Relaxed structures: amorphous Fe78B12W10

A learned potential made each cell by melting and quenching, and DFT then relaxed it at 0 K.

A cell of the glass, with its volume free (12 B, 78 Fe and 10 W atoms), relaxed in r2SCAN:
100
Lattice="10.483 0 0 0 10.483 0 0 0 10.483" pbc="T T T"
Fe 0.62 6.445 0.062
B 2.47 7.55 0.267
Fe 1.059 2.149 0.827
Fe 7.23 8.039 0.836
Fe 6.836 3.917 0.917
Fe 8.421 6.112 0.922
Fe 5.781 10.234 0.889
W 9.618 3.998 1.042
Fe 2.984 0.642 1.058
Fe 5.037 2.129 1.099
Fe 1.661 4.339 1.125
Fe 4.5 7.406 1.095
Fe 0.335 10.424 1.099
Fe 4.254 4.443 1.424
B 2.919 2.711 1.624
Fe 9.832 8.118 1.622
Fe 7.457 1.727 1.718
Fe 2.662 6.263 1.99
Fe 1.894 8.679 2.088
Fe 8.185 9.883 2.153
Fe 9.734 1.586 2.354
Fe 6.131 6.089 2.455
W 0.193 5.931 2.688
Fe 6.142 8.773 2.759
Fe 8.166 4.696 2.889
Fe 3.955 10.101 2.924
Fe 5.954 3.595 3.088
Fe 1.782 1.145 3.336
Fe 4.036 2.194 3.343
Fe 2.312 3.994 3.332
Fe 8.23 7.286 3.279
Fe 4.097 7.782 3.431
Fe 10.239 9.687 3.394
Fe 10.417 3.462 3.505
Fe 6.18 0.657 3.668
B 8.345 0.785 3.667
Fe 8.048 2.804 4.238
Fe 2.191 6.797 4.264
W 4.275 5.368 4.448
Fe 10.299 7.598 4.517
B 5.228 9.311 4.53
Fe 6.198 7.391 4.644
Fe 10.196 1.056 4.688
Fe 7.945 9.34 4.68
Fe 1.896 9.508 4.79
Fe 9.223 5.352 4.896
B 1.257 2.7 4.973
Fe 6.887 5.009 5.069
Fe 5.697 2.501 5.181
Fe 3.996 0.464 5.341
W 1.101 5.005 5.447
Fe 3.174 3.114 5.491
Fe 7.917 1.013 5.774
Fe 3.874 8.092 5.825
Fe 9.869 2.964 5.873
Fe 10.13 9.444 6.134
W 8.267 7.197 6.342
Fe 1.355 7.643 6.416
W 1.459 1.076 6.629
Fe 5.591 6.537 6.632
Fe 6.048 9.068 6.552
B 9.682 0.864 6.726
Fe 5.131 4.093 6.721
Fe 3.153 5.816 6.886
Fe 7.463 3.133 6.989
Fe 9.385 4.758 7.202
W 5.902 1.133 7.284
Fe 1.581 3.569 7.448
Fe 3.677 2.053 7.51
Fe 8.16 9.876 7.527
B 1.311 9.451 7.636
Fe 3.68 9.897 7.584
Fe 6.991 5.301 7.911
Fe 0.879 5.909 8.03
Fe 9.561 2.363 8.064
B 3.545 4.064 8.112
Fe 9.998 8.07 8.2
B 4.808 5.385 8.293
Fe 4.695 7.605 8.449
Fe 10.319 0.135 8.584
Fe 2.334 7.841 8.583
Fe 7.401 7.737 8.789
Fe 6.098 9.739 8.944
B 0.914 2.022 8.98
Fe 9.058 5.943 9.116
Fe 2.122 0.394 9.24
Fe 5.375 3.41 9.2
Fe 8.077 3.777 9.389
Fe 0.387 4 9.447
Fe 4.508 0.982 9.494
Fe 6.991 1.552 9.681
Fe 2.856 2.859 9.841
W 3.146 5.547 9.784
Fe 0.853 8.81 10.09
W 8.583 9.833 10.129
W 5.984 5.906 10.169
B 9.251 7.713 10.171
B 5.646 8.221 10.154
Fe 3.709 9.199 10.181
Fe 9.364 1.786 10.365

A cell of the glass, with its volume free (12 B, 78 Fe and 10 W atoms), relaxed in r2SCAN:
100
Lattice="10.4942 0 0 0 10.4942 0 0 0 10.4942" pbc="T T T"
Fe 7.144 3.867 0.012
Fe 3.426 1.639 0.079
Fe 9.642 4.893 0.081
Fe 1.578 3.735 0.158
Fe 10.372 10.026 0.26
Fe 1.966 8.32 0.433
W 7.898 0.696 0.555
Fe 7.688 6.297 0.712
Fe 4.44 9.76 0.714
Fe 5.685 1.927 0.816
Fe 9.684 2.632 0.859
Fe 3.987 6.728 0.951
W 8.308 8.843 1.417
Fe 2.049 10.451 1.381
Fe 5.932 7.88 1.475
B 4.113 2.958 1.821
Fe 5.751 4.473 2.014
Fe 3.036 4.694 1.983
Fe 0.51 4.81 2.183
W 1.779 2.346 2.307
Fe 8.374 4.544 2.336
Fe 2.027 6.849 2.287
Fe 10.07 0.623 2.434
Fe 7.572 2.324 2.42
Fe 3.966 1.034 2.529
B 6.899 6.265 2.576
Fe 9.321 6.793 2.576
Fe 0.462 8.685 2.604
Fe 3.567 8.781 2.726
B 5.532 2.348 2.865
W 6.303 10.404 2.879
Fe 9.766 2.833 3.407
W 4.768 6.4 3.587
B 0.661 6.671 3.743
Fe 1.872 10.472 3.674
Fe 7.022 7.977 3.807
Fe 8.87 9.472 3.831
Fe 4.032 3.545 3.926
B 4.1 10.328 4.037
Fe 2.417 5.489 4.295
Fe 6.356 3.562 4.416
Fe 10.107 5.101 4.413
Fe 1.374 3.351 4.492
Fe 7.781 5.882 4.451
Fe 2.087 8.029 4.502
W 7.999 1.206 4.672
B 0.425 9.49 4.735
Fe 3.051 1.608 4.918
Fe 5.07 8.729 4.852
Fe 9.869 7.692 5.027
B 7.024 9.717 5.049
Fe 0.23 1.129 5.091
Fe 5.428 0.734 5.412
Fe 8.563 3.618 5.421
B 5.899 6.853 5.479
Fe 3.105 9.808 5.759
Fe 4.717 5.096 5.862
Fe 9.378 9.861 6.191
W 1.139 6.386 6.297
Fe 3.637 7.315 6.43
Fe 7.607 7.928 6.392
Fe 4.402 2.77 6.548
Fe 0.192 3.814 6.546
Fe 2.575 4.358 6.452
Fe 6.953 5.175 6.47
Fe 9.194 5.803 6.593
Fe 6.795 2.556 6.651
Fe 1.176 9.003 6.783
Fe 1.655 1.972 6.883
Fe 9.221 1.649 7.11
Fe 7.284 10.472 7.078
Fe 5.195 9.324 7.335
B 5.598 1.022 7.493
Fe 5.739 6.862 7.629
Fe 3.538 0.702 7.657
B 3.166 8.975 7.676
Fe 9.802 7.803 7.791
Fe 0.45 0.378 8.169
W 8.534 3.87 8.202
Fe 5.809 4.377 8.325
Fe 3.578 5.667 8.405
Fe 0.362 5.455 8.544
Fe 1.847 7.486 8.528
Fe 2.79 3.212 8.621
Fe 0.252 2.993 8.774
Fe 8.056 6.203 8.775
Fe 7.346 1.762 8.868
Fe 5.035 2.327 8.931
Fe 8.837 9.865 8.852
B 0.518 8.978 9.089
Fe 4.232 8.071 9.331
Fe 5.731 0.035 9.395
Fe 2.444 9.992 9.385
B 9.485 1.362 9.468
W 6.991 8.348 9.505
Fe 5.695 6.065 9.984
Fe 1.063 1.458 10.328
Fe 1.899 5.94 10.433
W 10.061 7.395 10.409
Fe 4.283 4.138 10.453

A cell of the glass, with its volume free (12 B, 78 Fe and 10 W atoms), relaxed in r2SCAN:
100
Lattice="10.4992 0 0 0 10.4992 0 0 0 10.4992" pbc="T T T"
B 8.265 4.203 0.021
Fe 10.472 4.241 0.145
Fe 5.196 8.122 0.088
Fe 0.846 8.875 0.074
Fe 9.507 2.097 0.199
Fe 3.671 10.003 0.665
Fe 9.002 10.365 0.724
Fe 3.997 3.722 0.943
Fe 2.792 7.592 0.913
Fe 9.042 8.06 0.878
Fe 6.406 10.02 0.891
Fe 5.21 1.723 0.961
Fe 0.783 0.552 1.11
W 6.332 4.526 1.249
Fe 8.85 5.778 1.331
Fe 2.832 1.573 1.406
W 2.138 5.105 1.473
Fe 4.765 6.412 1.705
Fe 6.959 7.323 1.817
Fe 7.434 1.403 1.941
Fe 8.589 3.433 2.001
W 0.72 3.036 2.405
Fe 0.634 7.114 2.427
Fe 2.231 9.36 2.448
Fe 4.778 8.791 2.453
Fe 10.273 9.356 2.667
Fe 9.616 1.141 2.903
Fe 4.535 0.631 3.038
W 7.641 9.469 2.961
Fe 3.27 2.902 3.294
Fe 9.891 5.091 3.306
W 6.131 2.931 3.405
Fe 4.356 4.939 3.435
Fe 3.088 7.202 3.459
Fe 7.299 5.233 3.59
Fe 1.468 0.725 3.773
Fe 1.841 5.199 3.896
Fe 8.796 7.316 3.853
W 5.712 7.288 4.243
B 5.713 9.645 4.228
Fe 7.761 1.074 4.358
Fe 8.8 3.232 4.376
B 1.564 2.972 4.533
B 0.196 6.379 4.613
W 1.114 8.448 4.713
Fe 3.498 9.723 4.688
B 4.679 3.03 5.016
Fe 9.773 10.04 5.039
B 3.744 6.188 5.256
Fe 3.094 1.603 5.363
Fe 7.543 9.339 5.442
Fe 0.004 1.841 5.505
Fe 5.497 4.966 5.468
W 5.633 0.957 5.621
Fe 3.002 4.125 5.598
Fe 0.348 4.287 5.694
Fe 8.327 5.264 5.867
Fe 6.906 3.201 6.038
Fe 1.671 6.318 6.103
Fe 5.305 8.911 6.124
B 5.138 6.851 6.366
Fe 1.539 10.464 6.423
B 9.105 3.309 6.47
Fe 9.803 7.104 6.457
Fe 3.13 8.114 6.571
Fe 8.315 1.28 6.692
Fe 7.361 7.47 6.989
Fe 4.481 3.109 7.126
B 1.873 4.622 7.284
Fe 3.918 0.232 7.365
Fe 3.801 5.673 7.437
Fe 9.099 9.48 7.386
W 1.977 2.349 7.512
Fe 6.225 5.378 7.616
Fe 6.665 9.97 7.607
Fe 10.337 5.009 7.936
Fe 0.866 8.699 7.853
B 8.348 5.863 7.966
Fe 6.134 1.798 8.127
Fe 10.153 2.652 8.174
Fe 5.266 7.8 8.229
Fe 7.983 3.74 8.325
Fe 1.703 6.52 8.512
Fe 0.062 0.464 8.926
Fe 9.45 7.378 8.884
Fe 8.13 0.642 9.087
Fe 3.124 8.444 9.112
Fe 2.598 4.302 9.234
Fe 2.323 0.237 9.311
Fe 5.319 3.978 9.332
Fe 3.87 2.042 9.399
Fe 5.189 10.324 9.378
B 9.494 9.302 9.496
B 9.072 5.402 9.552
Fe 7.455 8.752 9.559
Fe 4.142 6.041 9.863
W 7.011 6.229 9.852
Fe 1.431 2.416 10.146
Fe 7.125 2.437 10.276
Fe 0.485 6.479 10.494

A cell of the glass, with its volume free (12 B, 78 Fe and 10 W atoms), relaxed in r2SCAN:
100
Lattice="10.5001 0 0 0 10.5001 0 0 0 10.5001" pbc="T T T"
Fe 2.44 1.953 0.098
B 9.618 2.067 0.127
Fe 0.609 3.656 0.072
Fe 9.862 5.774 0.091
Fe 3.184 4.512 0.181
Fe 2.56 9.925 0.365
Fe 4.123 6.654 0.451
B 6.097 6.601 0.687
Fe 5.526 8.87 0.704
B 6.889 3.468 0.847
Fe 1.66 7.276 0.758
Fe 7.767 1.441 0.944
Fe 4.885 2.715 1.137
Fe 7.692 7.846 1.129
B 7.192 9.911 1.345
Fe 7.69 5.432 1.355
Fe 9.186 9.877 1.647
B 4.324 10.104 1.632
Fe 9.13 3.438 1.731
Fe 0.491 1.693 1.76
Fe 5.41 4.878 1.828
Fe 0.909 5.236 1.908
Fe 0.991 9.399 1.909
Fe 2.505 3.406 2.159
Fe 3.397 8.42 2.184
Fe 5.858 0.758 2.295
Fe 9.751 7.336 2.301
Fe 3.075 0.869 2.46
Fe 3.392 5.862 2.639
Fe 5.552 7.191 2.709
Fe 6.982 3.121 2.902
B 7.686 6.929 3.091
Fe 1.598 7.366 3.194
B 0.9 0.425 3.286
Fe 8.957 1.185 3.278
Fe 7.463 9.11 3.338
Fe 8.931 5.185 3.429
Fe 0.225 3.505 3.595
W 4.506 3.266 3.713
Fe 4.887 9.541 3.72
B 0.273 5.941 3.8
Fe 6.616 5.249 4.041
Fe 10.218 9.246 4.001
Fe 2.087 2.085 4.175
Fe 2.314 9.77 4.326
Fe 2.133 4.861 4.439
Fe 6.766 1.172 4.475
Fe 8.636 3.19 4.837
Fe 8.934 7.26 4.815
Fe 3.546 7.668 4.787
Fe 4.363 1.107 5.035
Fe 6.46 7.491 4.993
Fe 0.041 0.868 5.067
Fe 0.886 7.305 5.361
W 4.495 5.461 5.51
Fe 8.379 9.998 5.459
Fe 6.259 3.42 5.631
Fe 10.334 5.175 5.593
Fe 6.063 9.715 5.88
Fe 3.383 3.243 6.056
B 9.782 8.605 6.108
W 0.713 3.039 6.225
W 8.105 5.427 6.241
Fe 2.34 1.112 6.371
Fe 1.192 9.452 6.494
Fe 3.739 9.702 6.574
Fe 8.801 1.651 6.725
Fe 1.906 5.327 6.846
Fe 6.298 1.469 6.995
Fe 4.964 7.696 6.998
B 0.401 0.971 7.122
Fe 2.494 7.563 7.191
W 7.69 8.055 7.308
Fe 6.095 5.698 7.446
B 7.635 10.335 7.527
W 10.211 7.017 7.624
Fe 4.962 3.602 7.768
Fe 7.516 3.583 7.824
W 9.747 9.835 8.044
Fe 4.041 1.389 8.097
Fe 10.074 4.505 8.143
Fe 3.911 5.756 8.448
W 2.243 3.383 8.461
W 5.671 9.892 8.493
Fe 1.859 0.357 8.668
Fe 10.493 2.178 8.744
Fe 8.237 1.307 9.047
Fe 8.057 6.001 9.001
W 3.622 8.331 9.238
Fe 1.172 8.525 9.168
Fe 1.558 5.894 9.271
Fe 6.022 7.357 9.285
Fe 6.178 2.259 9.563
B 4.167 2.867 9.633
Fe 7.728 9.6 9.843
Fe 5.9 4.767 9.878
Fe 8.436 3.674 9.966
Fe 10.496 0.167 10.348
Fe 9.729 8.172 10.321
Fe 4.513 0.669 10.377
